Monoclinic Ba2Ag5BiSe3S3 from first principles

This crystal was derived from Ba2Ag5BiS6 (C2/m; itself a constructed crystal) by replacing 50% of the S by Se in an ordered pattern.

Structure relaxed by r2SCAN in a DFT program. Also run on that structure: the hybrid HSE06. Relaxed separately: PBEsol.

Computing times, on virtual CPUs of a shared AMD EPYC server
Method | k-points | One run
r2SCAN | 6×6×2 | 2.5 min on 1 CPU
PBEsol | 6×6×2 | 1.7 min on 1 CPU
r2SCAN+D3(BJ)-ATM | 6×6×2 | 1.8 min on 1 CPU
HSE06 | 4×4×1 | 75 s on 2 CPUs
DD-RSH-CAM | 4×4×1 | 89 s on 2 CPUs
One run is the wall time to compute the 14-atom cell from scratch, at fixed geometry with those k-points, plus any analysis of its bands, orbitals and charges, which differs between methods. One run of DD-RSH-CAM leaves out the run for its permittivity.

Spin-orbit coupling is left out of the properties listed below, though the crystal holds Bi. The formation energy's elemental references include the S8 molecule.

Property | r2SCAN | HSE06 | PBEsol
Band gap (eV) | 1.34 | 1.83 | 0.95
Formation energy (eV/atom) | −0.867 | n/a | −0.730
Volume per atom (Å³) | 25.00 | n/a | 23.77
Bulk modulus (GPa) | n/a | n/a | 56

In r2SCAN the gap is indirect; the valence edge is mainly Se p, Ag d and S p.

At 0 K, r2SCAN finds a vibration that is very soft or unstable, though PBEsol finds no imaginary vibration at the zone centre. Its r2SCAN energy of mixing from Ba2Ag5BiS6 and Ba2Ag5BiSe6 in the C2/m structure is +7 meV/atom.

data_Ba2Ag5BiSe3S3
_symmetry_space_group_name_H-M 'Cm'
_symmetry_Int_Tables_number 8
_cell_length_a 14.075
_cell_length_b 4.32
_cell_length_c 11.551
_cell_angle_alpha 90
_cell_angle_beta 94.69
_cell_angle_gamma 90
loop_
_atom_site_label
_atom_site_fract_x
_atom_site_fract_y
_atom_site_fract_z
Se1 0.8699 0 0.5469
S1 0.1325 0 0.4478
S2 0.8391 0 0.9027
Se2 0.1614 0 0.0995
Se3 0.5852 0 0.7357
S3 0.4143 0 0.2602
Ag1 0.9959 0 0.0023
Ag2 0.9758 0 0.7576
Ag3 0.0161 0 0.2501
Ag4 0.6403 0 0.9622
Ag5 0.3593 0 0.0374
Ba1 0.7493 0 0.2954
Ba2 0.256 0 0.7098
Bi1 0.5048 0 0.4924